Relaxed surfaces of Ag4TeO5 (C2/c)

Miller indices refer to the conventional cell with roughly a = 16.0 Å, b = 6.3 Å, c = 11.3 Å, beta = 105.1°. A slab's termination, or an adsorbate's site, needn't be the most stable one. Unless it was free, the lattice is the bulk crystal's, which may come from another functional.

A (011) slab (64 Ag, 80 O and 16 Te atoms), relaxed in r2SCAN+rVV10 with the first 70 atoms held:
160
Lattice="12.8183 0 0 3.651 15.4998 0 0 0 24.8336" pbc="T T F"
O 11.661 1.426 9.912
Ag 9.499 1.509 10.311
Ag 10.091 4.74 10.333
O 1.431 2.023 10.44
O 10.41 12.767 10.381
Ag 10.93 7.87 10.634
Ag 11.974 10.952 10.568
O 7.414 0.988 10.672
O 7.816 3.826 10.921
Te 13.396 5.584 10.944
Ag 7.523 8.844 10.854
Te 6.284 2.489 10.959
Ag 13.833 8.868 11.032
O 4.607 1.578 11.066
O 8.531 6.526 11.074
Ag 8.395 11.802 11.07
Ag 14.804 11.802 11.07
Ag 15.774 14.737 11.108
Te 12.561 2.52 11.196
O 5.322 4.279 11.219
Te 6.854 5.616 11.181
Ag 9.266 14.76 11.285
Ag 2.208 0.235 11.505
O 5.724 7.117 11.468
Ag 4.815 12.653 11.572
O 11.707 6.081 11.7
Ag 4.125 9.445 11.725
Ag 3.047 3.365 11.806
Ag 3.639 6.595 11.829
O 6.38 10.838 11.759
O 10.877 3.108 11.914
O 6.969 13.867 11.976
O 13.489 3.999 12.238
O 14.296 6.678 12.227
O 13.524 14.969 12.246
O 12.752 1.24 12.588
O 11.981 9.531 12.606
O 12.787 12.21 12.596
O 6.489 2.342 12.858
O 15.4 13.101 12.92
Ag 9.819 9.614 13.005
Ag 10.411 12.844 13.027
O 7.079 5.371 13.075
Ag 9.333 6.764 13.109
O 14.57 10.128 13.134
Ag 7.599 0.475 13.328
Ag 8.643 3.556 13.262
O 7.734 9.093 13.365
Ag 4.192 1.449 13.548
O 8.136 11.93 13.615
Te 13.716 13.689 13.638
Ag 10.502 1.472 13.726
Te 6.604 10.593 13.652
Ag 5.064 4.407 13.764
Ag 11.473 4.407 13.764
Ag 12.443 7.341 13.802
O 4.927 9.683 13.76
O 8.851 14.631 13.768
Te 12.88 10.625 13.89
O 5.642 12.384 13.913
Te 7.174 13.72 13.875
Ag 5.935 7.365 13.979
Ag 2.528 8.339 14.199
O 6.044 15.221 14.162
Ag 1.484 5.257 14.266
O 12.027 14.186 14.393
O 3.049 3.442 14.452
Ag 3.367 11.469 14.5
Ag 3.959 14.7 14.523
O 14.616 14.783 14.921
O 3.15 11.36 7.134
O 5.516 12.983 7.264
O 2.198 8.622 7.407
O 15.211 13.86 7.447
O 2.439 2.058 7.458
O 9.83 4.849 7.59
O 10.744 8.475 7.675
Ag 10.417 0.13 7.803
Ag 12.871 8.883 7.794
O 9.001 1.711 7.868
O 4.879 9.379 7.962
Ag 8.775 6.647 8.115
Te 3.876 12.924 8.077
Ag 7.171 0.63 8.227
Ag 10.859 2.993 8.169
O 11.084 11.092 8.215
Ag 8.065 3.779 8.287
Ag 11.497 6.11 8.265
O 8.094 8.697 8.336
Ag 1.305 0.573 8.408
Te 9.635 9.795 8.426
Te 3.124 9.873 8.443
O 8.515 11.363 8.435
Ag 13.43 12.402 8.364
O 11.877 13.991 8.387
Ag 7.037 14.132 8.374
Ag 2.754 6.658 8.546
Te 10.142 13.084 8.473
Ag 2.206 3.636 8.702
Ag 4.696 4.61 8.68
Ag 3.988 1.444 8.838
Ag 5.584 7.558 8.771
Ag 6.422 10.793 8.81
O 9.087 14.731 8.927
O 6.152 2.728 9.022
O 14.29 10.6 9.179
O 6.629 5.725 9.252
O 4.308 14.236 9.401
O 13.193 6.818 9.508
O 4.026 11.568 9.486
O 12.543 4.084 9.886
O 3.177 8.748 9.993
O 2.312 5.078 10.252
O 9.86 9.679 10.28
Ag 12.693 14.2 10.421
Ag 0.765 2.009 14.412
O 3.599 6.531 14.553
O 11.146 11.132 14.582
O 10.282 7.461 14.841
O 13.733 12.125 14.947
O 9.432 4.641 15.348
O 13.084 9.391 15.325
O 9.15 1.974 15.432
O 6.829 10.484 15.582
O 11.987 5.609 15.655
O 7.306 13.481 15.812
O 4.371 1.478 15.907
Ag 7.036 5.416 16.024
Ag 9.47 14.765 15.995
Ag 7.874 8.651 16.063
Ag 11.252 12.573 16.131
Ag 8.762 11.6 16.154
Ag 10.704 9.551 16.288
Ag 8.502 0.136 16.426
O 1.581 2.218 16.447
Te 3.316 3.125 16.361
O 4.944 4.846 16.398
Te 10.335 6.336 16.391
Te 3.824 6.414 16.408
Ag 6.421 2.078 16.46
Ag 12.847 3.807 16.47
O 5.364 7.512 16.498
Ag 5.393 12.43 16.547
Ag 2.636 0.079 16.607
O 2.374 5.117 16.619
Ag 14.779 10.099 16.569
Ag 4.683 9.562 16.718
Ag 15.417 13.216 16.664
Te 9.582 3.285 16.757
O 8.579 6.83 16.871
Ag 12.208 0.58 17.031
Ag 13.405 7.326 17.039
O 4.458 14.498 16.965
O 2.715 7.734 17.159
O 3.628 11.36 17.243
O 11.066 2.349 17.386
O 11.26 7.587 17.427
O 11.02 14.151 17.375
O 7.942 3.226 17.569
O 10.308 4.85 17.699

A (011) slab (64 Ag, 80 O and 16 Te atoms), relaxed in r2SCAN+rVV10 with the first 70 atoms held:
160
Lattice="12.8183 0 0 3.651 15.4998 0 0 0 24.8336" pbc="T T F"
O 11.661 1.426 9.912
Ag 9.499 1.509 10.311
Ag 10.091 4.74 10.333
O 1.431 2.023 10.44
O 10.41 12.767 10.381
Ag 10.93 7.87 10.634
Ag 11.974 10.952 10.568
O 7.414 0.988 10.672
O 7.816 3.826 10.921
Te 13.396 5.584 10.944
Ag 7.523 8.844 10.854
Te 6.284 2.489 10.959
Ag 13.833 8.868 11.032
O 4.607 1.578 11.066
O 8.531 6.526 11.074
Ag 8.395 11.802 11.07
Ag 14.804 11.802 11.07
Ag 15.774 14.737 11.108
Te 12.561 2.52 11.196
O 5.322 4.279 11.219
Te 6.854 5.616 11.181
Ag 9.266 14.76 11.285
Ag 2.208 0.235 11.505
O 5.724 7.117 11.468
Ag 4.815 12.653 11.572
O 11.707 6.081 11.7
Ag 4.125 9.445 11.725
Ag 3.047 3.365 11.806
Ag 3.639 6.595 11.829
O 6.38 10.838 11.759
O 10.877 3.108 11.914
O 6.969 13.867 11.976
O 13.489 3.999 12.238
O 14.296 6.678 12.227
O 13.524 14.969 12.246
O 12.752 1.24 12.588
O 11.981 9.531 12.606
O 12.787 12.21 12.596
O 6.489 2.342 12.858
O 15.4 13.101 12.92
Ag 9.819 9.614 13.005
Ag 10.411 12.844 13.027
O 7.079 5.371 13.075
Ag 9.333 6.764 13.109
O 14.57 10.128 13.134
Ag 7.599 0.475 13.328
Ag 8.643 3.556 13.262
O 7.734 9.093 13.365
Ag 4.192 1.449 13.548
O 8.136 11.93 13.615
Te 13.716 13.689 13.638
Ag 10.502 1.472 13.726
Te 6.604 10.593 13.652
Ag 5.064 4.407 13.764
Ag 11.473 4.407 13.764
Ag 12.443 7.341 13.802
O 4.927 9.683 13.76
O 8.851 14.631 13.768
Te 12.88 10.625 13.89
O 5.642 12.384 13.913
Te 7.174 13.72 13.875
Ag 5.935 7.365 13.979
Ag 2.528 8.339 14.199
O 6.044 15.221 14.162
Ag 1.484 5.257 14.266
O 12.027 14.186 14.393
O 3.049 3.442 14.452
Ag 3.367 11.469 14.5
Ag 3.959 14.7 14.523
O 14.616 14.783 14.921
O 3.17 11.342 7.131
O 5.55 12.953 7.286
O 2.187 8.612 7.411
O 15.256 13.844 7.407
O 2.422 2.048 7.463
O 9.836 4.842 7.612
O 10.735 8.488 7.651
Ag 10.477 0.1 7.803
Ag 12.862 8.881 7.785
O 9.096 1.688 7.867
O 4.868 9.353 7.958
Ag 8.783 6.634 8.147
Te 3.899 12.902 8.076
Ag 7.213 0.668 8.212
Ag 10.911 3.004 8.197
O 11.086 11.095 8.225
Ag 8.054 3.752 8.293
Ag 11.501 6.112 8.262
Ag 1.313 0.553 8.417
O 8.102 8.683 8.36
Te 9.636 9.798 8.429
Te 3.117 9.863 8.443
O 8.508 11.351 8.423
Ag 13.448 12.416 8.357
O 11.885 13.987 8.386
Ag 7.064 14.122 8.381
Ag 2.75 6.651 8.545
Te 10.154 13.094 8.474
Ag 2.206 3.627 8.706
Ag 4.696 4.606 8.681
Ag 3.999 1.434 8.814
Ag 5.579 7.541 8.766
Ag 6.426 10.75 8.777
O 9.113 14.754 8.917
O 6.133 2.725 9.026
O 6.637 5.723 9.249
O 14.288 10.604 9.171
O 4.309 14.218 9.404
O 13.194 6.817 9.508
O 4.029 11.55 9.489
O 12.547 4.081 9.886
O 3.168 8.745 9.997
O 2.313 5.075 10.25
O 9.867 9.681 10.284
Ag 12.705 14.204 10.414
Ag 0.753 2.005 14.42
O 3.591 6.528 14.55
O 11.146 11.134 14.583
O 10.29 7.464 14.836
O 13.729 12.128 14.948
O 9.429 4.659 15.345
O 13.083 9.392 15.326
O 9.149 1.991 15.429
O 6.821 10.486 15.584
O 11.989 5.605 15.663
O 7.325 13.484 15.808
O 4.346 1.455 15.917
Ag 9.46 14.775 16.019
Ag 7.032 5.459 16.056
Ag 7.879 8.668 16.067
Ag 11.252 12.582 16.127
Ag 8.762 11.603 16.153
Ag 10.708 9.559 16.288
Ag 8.494 0.157 16.417
O 1.574 2.223 16.448
Te 3.304 3.115 16.36
O 4.95 4.858 16.41
Te 10.341 6.346 16.391
Te 3.822 6.411 16.405
Ag 6.394 2.087 16.452
Ag 12.829 3.793 16.476
O 5.356 7.526 16.473
Ag 5.404 12.457 16.54
Ag 2.594 0.041 16.622
O 2.372 5.114 16.609
Ag 14.775 10.097 16.572
Ag 15.365 13.205 16.636
Ag 4.676 9.575 16.687
Te 9.56 3.307 16.758
O 8.59 6.856 16.876
Ag 12.148 0.609 17.031
Ag 13.415 7.328 17.049
O 4.362 14.521 16.967
O 2.724 7.721 17.183
O 3.623 11.368 17.222
O 11.02 2.365 17.427
O 11.271 7.597 17.423
O 11.036 14.162 17.371
O 7.908 3.256 17.547
O 10.289 4.867 17.703

A (312) slab (64 Ag, 80 O and 16 Te atoms), relaxed in r2SCAN+rVV10 with the first 59 atoms held:
160
Lattice="12.2571 0 0 -4.7194 14.9426 0 0 0 26.2742" pbc="T T F"
Ag 0.314 1.674 10.951
Ag 3.318 5.567 11.127
Ag 2.648 13.399 11.117
O 7.622 14.153 11.44
O 11.06 3.591 11.515
Ag 9.119 1.515 11.61
O 1.576 3.74 11.561
Te 0.03 5.058 11.64
Ag 2.997 8.505 11.623
O 2.33 10.92 11.665
O 1.295 6.49 11.849
Te 8.222 12.278 11.947
O 4.928 13.881 11.933
O -1.406 6.22 12.132
O 8.438 10.397 12.209
O -0.288 10.408 12.258
Ag 5.583 0.664 12.352
Ag -0.609 8.256 12.377
Ag 8.93 4.628 12.482
O 6.652 5.815 12.496
Ag 4.725 11.646 12.588
O 7.519 2.535 12.68
Ag 5.24 3.722 12.694
Ag 2.522 0.094 12.8
Ag 8.588 7.686 12.824
O -2.518 12.884 12.918
O 3.319 2.13 13.044
O 1.013 12.896 12.967
O 4.522 9.412 13.244
Te 1.229 11.015 13.23
O 0.618 1.86 13.328
Te 1.883 3.292 13.536
O 7.121 12.373 13.512
O 0.337 4.61 13.615
Ag 5.051 6.835 13.567
Ag 6.454 14.787 13.554
O 3.11 4.759 13.661
O 1.829 9.139 13.737
Ag 3.128 13.833 13.873
Ag 10.852 2.783 14.049
Ag -2.076 10.616 14.039
Ag 6.803 9.893 14.059
Ag 1.599 6.676 14.225
O 6.337 0.808 14.437
O 2.899 11.37 14.362
O 9.11 0.957 14.483
Ag -1.727 5.722 14.545
Ag -0.324 13.675 14.532
Te 7.563 2.274 14.562
O -2.393 8.136 14.587
O 8.829 3.706 14.771
Te 3.499 9.494 14.869
O 0.205 11.098 14.855
O 6.128 3.437 15.054
O 7.246 7.625 15.18
Ag 6.925 5.473 15.299
Ag -3.86 12.824 15.274
Ag 0.517 0.939 15.617
O -1.924 14.694 15.602
O -0.173 7.795 7.023
O 6.26 0.227 7.555
Ag 7.805 1.683 7.643
O 9.428 2.94 7.568
O 9.51 7.259 7.679
Ag 11.19 1.587 7.848
Ag 8.119 4.666 7.844
Te -1.466 8.741 7.91
O 9.059 9.729 7.897
O -0.495 10.367 7.96
Ag -0.989 12.378 8.083
O -1.136 14.477 8.082
Ag 7.771 8.139 8.197
Ag 3.098 13.908 8.293
Ag 1.249 6.905 8.448
Ag 8.078 11.619 8.455
Ag 3.856 4.067 8.574
O 6.749 6.347 8.563
Te 4.536 7.706 8.551
O 0.909 1.397 8.708
O 6.05 9.129 8.698
O 7.128 13.663 8.748
O 4.654 2.06 8.822
Ag 0.953 3.511 8.792
O 3.276 6.142 8.777
Ag -3.113 14.355 8.762
Te 5.098 0.221 9.118
O 3.263 8.898 9.291
O 4.62 12.897 9.306
Ag 10.163 3.378 9.549
O 0.896 13.295 9.474
Ag 4.119 10.839 9.581
O 0.026 5.262 9.736
Ag 9.964 6.167 9.747
O -1.143 8.353 9.705
Ag 0.826 10.426 9.913
O 10.363 0.658 10.008
Ag 7.019 2.817 10.102
O 6.633 0.708 10.228
Te 5.999 13.77 10.3
O 5.395 4.632 10.395
O 8.079 4.77 10.356
O -2.948 12.177 10.37
Ag 3.063 2.276 10.496
O 5.106 7.318 10.453
Te 6.661 6.047 10.585
O 4 0.189 10.721
O 7.86 7.52 10.771
Ag -2.459 9.653 10.783
O 6.587 11.906 10.832
Ag 6.34 9.48 11.068
Ag -0.769 12.717 11.061
O 3.607 7.623 15.159
Ag 4.266 1.787 15.408
O 1.954 2.993 15.43
Ag -0.114 8.756 15.412
Ag 4.196 4.83 15.621
O 5.063 10.049 15.788
O 8.396 10.116 15.751
Ag 5.479 12.188 15.835
O 6.125 14.271 15.898
Te 8.818 8.312 16.201
O -0.175 6.527 16.27
O 10.71 1.972 16.438
O 3.464 14.057 16.355
Te 9.465 0.536 16.453
O 7.875 1.86 16.547
O 2.468 9.858 16.497
Ag 1.513 12.063 16.542
O 9.294 6.413 16.632
Ag 0.335 3.649 16.73
Ag 5.561 7.501 16.71
Ag 2.014 5.833 16.848
Ag 9.435 3.916 17.042
Ag 1.531 14.766 16.961
O -1.827 8.83 17.147
Ag -1.494 10.925 17.171
O -3.092 12.917 17.353
Te -1.708 14.25 17.426
Ag 6.533 3.351 17.586
O -0.477 12.834 17.616
O 4.399 0.605 17.677
O 3.677 4.383 17.834
O 7.804 8.221 17.844
Ag 1.739 8.393 17.779
Ag 3.883 10.68 17.945
Ag 2.736 2.452 17.993
Ag 7.651 5.907 18.044
Te -0.918 6.534 18.038
O -0.954 4.628 18.123
Ag 7.319 12.285 18.197
Ag 11.95 0.284 18.33
O 9.68 0.387 18.341
O 1.858 0.484 18.396
O 4.294 7.048 18.424
Ag 6.552 9.719 18.439
O 0.842 6.788 18.772
Ag 4.884 13.269 18.767
O 6.086 4.853 19.16
O 5.467 11.328 19.206
Te 4.303 5.427 19.296

A (111) slab (80 Ag, 100 O and 20 Te atoms), relaxed in r2SCAN+rVV10:
200
Lattice="8.5465 0 0 -0.4799 12.8093 0 0 0 39.385" pbc="T T F"
O 2.271 4.635 7.084
Ag 2.619 2.685 7.73
O 2.152 7.264 7.711
O 3.413 0.782 7.947
Ag 0.618 8.84 8.042
Te 1.491 12.224 7.964
O 8.196 6.649 8.249
O -0.036 10.832 8.208
Te 1.249 5.638 8.253
O 2.725 10.891 8.494
O 0.224 4.073 8.809
Ag 3.57 8.223 8.93
Ag 4.677 11.621 8.949
Ag 5.312 1.516 9.071
Ag 8.439 1.799 9.372
O 6.483 12.706 9.357
Ag 4.461 5.696 9.506
Ag 6.612 7.619 9.529
O 1.428 0.028 9.681
O 2.135 5.656 9.931
Ag 7.422 10.931 9.933
O 5.113 9.273 10.001
O 4.351 3.324 10.076
Ag 7.258 4.964 10.064
Ag 1.805 9.983 10.472
Ag 1.905 3.38 10.649
O 8.19 9.035 10.757
Ag 3.075 0.757 10.882
O 6.811 2.655 11.263
Ag 0.959 6.704 11.402
Ag 6.036 0.163 11.532
O 5.684 5.215 11.497
O 3.775 11.159 11.497
Te 5.031 3.421 11.846
O 3.25 8.381 11.844
Te 4.722 9.566 11.882
O 6.482 10.692 11.98
O 0.856 1.91 12.101
O 4.401 1.692 12.369
Ag 3.618 6.362 12.448
O 6.109 8.198 12.361
Ag 0.267 12.546 12.416
O -0.03 4.466 12.5
Te 7.798 9.276 12.649
O 3.532 4.203 12.736
O 0.73 10.458 12.78
Te 7.915 2.715 12.964
O 0.155 7.685 13.158
O 7.227 0.972 13.429
Ag 6.805 5.993 13.427
Ag 2.946 11.938 13.413
O 6.127 3.51 13.559
O 4.468 9.888 13.771
Ag 2.499 2.419 13.989
Ag 1.288 5.242 14.088
Ag 2.222 8.795 14.099
Ag 5.921 11.66 14.41
O 7.294 9.624 14.459
O 0.112 2.875 14.72
Ag 5.161 8.003 14.828
O 2.139 0.126 14.875
Ag 5.423 1.61 14.906
O 2.913 6.452 15.036
Ag 4.287 4.345 15.07
Ag 8.035 7.361 15.563
Ag 0.366 10.639 15.562
Ag 8.234 0.621 15.65
O 5.895 6.016 15.759
O 4.15 12.303 16.103
O 3.527 2.063 16.218
Ag 7.346 3.775 16.186
Ag 3.507 9.893 16.33
O 1.578 8.286 16.494
Te 2.844 0.318 16.63
O 1.008 5.434 16.707
Te 2.469 6.638 16.885
O 6.728 11.63 16.941
O 1.733 11.39 17.137
Ag 1.495 3.334 17.163
O 4.213 7.674 17.201
O 6.309 1.362 17.309
O 3.799 5.164 17.339
Ag 6.596 9.456 17.289
O 1.338 1.124 17.494
Te 5.539 6.202 17.641
O 7.016 7.385 17.835
Te 5.238 12.426 17.832
O 6.433 4.556 18.011
Ag 4.562 2.88 18.207
Ag 0.709 9.081 18.348
O 4.558 10.697 18.316
O 3.918 0.412 18.372
O 2.108 6.857 18.761
Ag -0.147 12.106 18.804
Ag 7.674 2.177 18.853
Ag -0.033 5.611 18.976
O 5.092 6.382 19.496
Ag 3.724 8.469 19.511
O 6.002 12.65 19.559
Ag 2.904 4.856 19.692
Ag 2.664 11.26 19.692
O 7.873 9.871 19.826
Ag 2.084 1.242 19.874
O 0.716 3.33 19.889
Ag 5.842 4.101 20.409
Ag 6.681 7.535 20.532
O 3.701 2.854 20.624
Ag 5.476 10.415 20.581
Ag 5.099 0.631 21.037
O 1.89 9.299 21.013
O 0.77 11.824 21.069
Ag 1.246 6.832 21.178
O 7.922 5.155 21.374
O 7.34 2.326 21.55
Te 0.091 10.095 21.553
Te 0.269 3.51 21.744
O 4.471 8.588 21.891
O 2.009 4.547 22.046
Ag 7.759 0.256 22.096
O 8.046 8.349 22.076
O 1.596 2.037 22.184
Ag 4.314 6.378 22.222
O 3.596 11.131 22.248
O 7.148 10.891 22.444
Te 3.34 3.074 22.5
O 4.801 4.278 22.678
Te 2.964 9.393 22.755
O 4.23 1.426 22.891
Ag 1.822 12.628 23.055
Ag 7.009 5.937 23.199
O 2.282 7.648 23.167
O 1.179 10.218 23.282
O -0.086 3.696 23.626
Ag 6.122 9.091 23.735
Ag 6.32 2.35 23.822
Ag 4.963 11.881 23.823
O 2.895 3.259 24.349
Ag 1.521 5.367 24.315
Ag 0.385 8.101 24.479
O 3.67 9.585 24.51
Ag 0.648 1.708 24.557
O 5.696 6.837 24.665
O 7.061 0.088 24.926
Ag 7.955 10.861 24.975
Ag 3.587 0.917 25.286
Ag 4.521 4.469 25.297
Ag 3.31 7.293 25.396
O 0.861 12.633 25.614
O 8.228 6.201 25.826
Ag 7.55 3.718 25.957
O 7.128 8.739 25.956
Ag 2.382 10.583 25.972
O 5.654 2.026 26.227
Te 6.44 6.996 26.421
O 2.277 5.508 26.649
O 4.599 12.062 26.605
Te 6.557 0.436 26.736
Ag 2.191 3.349 26.937
O 5.838 5.246 26.884
O 8.246 1.514 27.024
O 1.408 8.02 27.016
Ag 5.062 9.974 26.969
O 4.953 7.801 27.284
O 7.393 11.829 27.405
Te 1.087 0.146 27.503
O 2.558 1.33 27.541
Te 0.777 6.29 27.539
O 0.125 4.496 27.888
Ag -0.227 9.549 27.853
O 1.554 11.362 27.888
Ag 4.85 3.007 27.983
O 7.544 7.057 28.122
Ag 2.734 8.955 28.503
O 6.165 0.676 28.628
Ag 3.903 6.331 28.736
Ag 3.524 12.538 28.913
Ag 7.097 4.748 29.321
O 1.458 6.388 29.309
O 0.695 0.438 29.384
O 3.674 4.055 29.454
Ag 6.453 11.59 29.452
O 4.38 9.683 29.704
Ag 7.743 2.092 29.856
Ag 1.348 4.016 29.879
Ag 5.916 7.913 30.013
O 7.392 9.814 30.028
Ag 0.497 8.195 30.314
Ag 0.652 10.9 30.436
Ag 2.239 1.488 30.454
O 5.584 5.639 30.576
O 2.604 11.63 30.891
O 6.159 3.063 31.136
Te 4.56 4.073 31.132
O 5.365 11.689 31.177
Ag 5.191 0.872 31.343
O 2.396 8.93 31.438
Te 3.838 10.297 31.421
O 3.657 2.448 31.674
Ag 3.19 7.026 31.655
O 3.538 5.077 32.301

A (11-3) slab (64 Ag, 80 O and 16 Te atoms), relaxed in r2SCAN+rVV10 with the first 58 atoms held:
160
Lattice="8.5465 0 0 -0.9655 19.5602 0 0 0 28.0362" pbc="T T F"
Ag 3.717 8.103 11.7
O 7.967 10.779 11.943
O 2.611 1.359 12.011
Te 6.875 9.048 12.04
Ag 1.704 3.844 12.096
O 6.107 7.319 12.224
Ag 3.265 14.455 12.24
Te 2.019 19.041 12.181
O 2.486 17.188 12.329
O 5.575 2.098 12.505
Ag 4.796 4.831 12.594
O 1.954 11.967 12.611
Te 6.042 0.246 12.654
Ag 6.357 15.442 12.739
Te 1.186 10.238 12.795
O 5.45 17.928 12.824
O 0.094 8.508 12.892
Ag 7.484 5.82 13.001
Ag 4.344 11.183 13.134
Ag 0.479 1.562 13.24
O 0.548 18.814 13.362
O 5.338 13.411 13.519
Ag 0.905 16.128 13.477
Ag 1.957 6.964 13.603
O 2.662 9.347 13.621
O -0.166 3.948 13.73
O 3.332 19.466 13.674
O 6.229 9.572 13.766
Ag 3.384 2.274 14.018
Ag 7.175 12.054 14.018
O 6.934 0.6 14.306
O -0.426 14.536 14.27
O 2.47 4.642 14.362
O 3.141 14.761 14.415
Ag 3.846 17.143 14.433
O 0.465 10.697 14.517
Ag 4.897 7.98 14.56
O 5.255 5.294 14.674
Ag 6.29 2.986 14.797
Ag 1.459 12.925 14.902
Ag 6.865 18.288 15.035
O 5.709 15.6 15.145
O 0.353 6.18 15.212
Te 4.617 13.87 15.242
Ag 7.992 8.666 15.298
Te 0.727 4.302 15.383
O 3.849 12.141 15.425
Ag 1.006 19.277 15.442
O 1.194 2.45 15.531
O 3.317 6.92 15.707
Ag 2.538 9.653 15.796
O -0.304 16.788 15.812
Ag 5.065 0.704 15.94
Te 3.783 5.067 15.855
O 4.157 3.189 16.026
Te 7.475 15.06 15.996
O 6.382 13.329 16.093
Ag 2.086 16.005 16.336
O 8.004 4.844 7.376
O 3.061 13.556 7.533
O 5.071 0.258 7.706
Ag 5.977 4.636 7.687
Ag 4.433 2.241 7.776
O 3.901 4.307 7.862
O 5.936 14.4 7.94
Ag 6.774 11.908 8.05
O 0.08 15.411 8.187
Ag 1.175 13.168 8.447
Ag 5.058 17.954 8.351
O 1.657 5.743 8.508
Ag 0.175 17.685 8.467
O -0.079 2.432 8.723
Te 0.44 4.239 8.815
Te 4.222 14.028 8.91
Ag 2.523 19.233 8.921
O 4.221 6.839 8.958
O 3.792 15.898 8.967
Ag 3 8.663 9.14
O 4.823 12.18 9.128
Ag 6.591 1.006 9.283
O 6.652 16.872 9.344
Te 7.209 15.029 9.356
Te 3.343 5.25 9.457
Ag 0.22 10.611 9.526
O -0.644 13.168 9.574
Ag 1.079 0.994 9.796
O 2.089 3.624 9.779
Ag 6.398 6.61 9.799
Ag 1.796 15.951 10.085
Ag 3.171 11.224 10.152
O 8.081 4.847 10.325
O 7.657 8.588 10.322
O 2.963 13.661 10.316
Ag 4.185 2.162 10.471
O 4.738 4.434 10.47
O 5.65 14.479 10.465
O 1.097 18.716 10.501
Ag 0.838 7.248 10.7
O 1.832 9.719 11.034
O -0.363 15.422 11.004
Ag 4.546 16.782 10.984
O 2.609 5.984 11.101
Ag 6.134 12.256 11.204
O 3.754 19.361 11.186
Ag 7.048 3.213 11.342
O 5.365 9.875 11.259
O 7.484 0.496 11.426
Ag 7.515 17.716 11.547
Ag 0.551 13.52 11.823
Ag 5.469 10.542 15.907
Ag 6.795 6.415 16.381
Ag 8.163 1.395 16.553
O 7.878 4.066 16.686
O 0.389 14.148 16.812
O 2.06 4.745 16.85
Ag 1.308 7.356 16.991
O 3.917 14.409 16.976
O 6.29 8.672 17.123
O 3.078 18.035 17.115
Ag 5.025 16.948 17.16
Ag 7.821 11.93 17.344
O 5.872 19.445 17.331
O 4.747 5.411 17.503
Ag 2.536 2.34 17.571
O 0.218 9.679 17.636
O 0.87 19.462 17.621
Ag 4.197 8.191 17.74
O 2.758 10.682 17.664
O 6.763 15.601 17.695
Ag 2.477 13.058 17.942
Ag 5.708 3.427 18.121
Ag -0.847 17.696 18.196
O 4.497 0.889 18.267
O 8.052 7.141 18.492
Ag 4.695 11.08 18.461
Ag 0.323 4.047 18.744
Ag 0.558 15.319 18.746
Te 2.314 18.824 18.727
Te 7.305 8.919 18.798
O 2.29 8.315 18.859
Ag 3.315 15.642 18.886
O 6.644 10.682 19.046
Te 6.224 0.233 19.074
Te 1.583 10.151 19.124
O 0.954 11.952 19.071
Ag 3.447 4.902 19.153
Ag 0.533 1.193 19.29
O 6.697 2.014 19.433
Ag 6.432 5.821 19.382
O 1.653 17.193 19.403
O 4.066 18.419 19.682
Ag 1.345 6.568 19.913
O 6.708 19.021 19.92
O 6.09 8.04 19.987
O 2.674 0.315 20.186
O 0.129 9.313 20.158
Ag 2.604 2.439 20.334
O 1.798 4.389 20.359
Ag 4.369 9.14 20.452
O 2.737 10.422 20.562
